Relaxed surfaces of Sr2SiGe (Amm2)

Miller indices refer to the conventional cell with roughly a = 4.1 Å, b = 4.8 Å, c = 11.3 Å. A slab's termination, or an adsorbate's site, needn't be the most stable one. Unless it was free, the lattice is the bulk crystal's, which may come from another functional.

A (001) slab (3 Ge, 3 Si and 6 Sr atoms), relaxed in r2SCAN+rVV10 with the first 4 atoms held:
12
Lattice="4.1024 0 0 0 4.8104 0 0 0 29.812" pbc="T T F"
Sr 0 2.405 13.348
Ge 2.051 0 14.145
Si 0 0 15.666
Sr 2.051 2.405 16.464
Sr 0 0 7.719
Ge 2.051 2.405 8.481
Si 0 2.405 10.006
Sr 2.051 0 10.819
Sr 0 0 18.992
Ge 2.051 2.405 19.797
Si 0 2.405 21.316
Sr 2.051 0 22.097
